Relaxed surfaces of NNi7Fe (Pmma)

Miller indices refer to the conventional cell with roughly a = 3.7 Å, b = 3.6 Å, c = 14.2 Å. A slab's termination, or an adsorbate's site, needn't be the most stable one. Unless it was free, the lattice is the bulk crystal's, which may come from another functional.

A (001) slab (4 Fe, 4 N and 28 Ni atoms), relaxed in r2SCAN:
36
Lattice="3.6225 0 0 0 3.6797 0 0 0 40.2714" pbc="T T F"
N 1.811 2.76 6.97
Ni 1.811 0.92 7.229
Ni 0 2.76 7.229
Fe 0 0.92 9.006
Ni 1.811 2.76 8.95
Ni 1.811 0.92 10.622
Ni 0 2.76 10.633
Ni 0 0.92 12.299
Ni 1.811 2.76 12.273
Ni 1.811 0.92 13.929
Ni 0 2.76 13.9
Ni 0 0.92 15.57
Ni 1.811 2.76 15.579
Ni 1.811 0.92 17.235
Fe 0 2.76 17.196
Ni 0 0.92 19.129
N 1.811 0.92 19.098
Ni 1.811 2.76 19.078
Ni 0 2.76 21.142
Ni 1.811 0.92 21.193
N 1.811 2.76 21.174
Ni 1.811 2.76 23.036
Fe 0 0.92 23.076
Ni 1.811 0.92 24.693
Ni 0 2.76 24.702
Ni 1.811 2.76 26.342
Ni 0 0.92 26.372
Ni 1.811 0.92 27.998
Ni 0 2.76 27.973
Ni 0 0.92 29.639
Ni 1.811 2.76 29.65
Ni 1.811 0.92 31.321
Fe 0 2.76 31.266
Ni 0 0.92 33.042
Ni 1.811 2.76 33.041
N 1.811 0.92 33.301
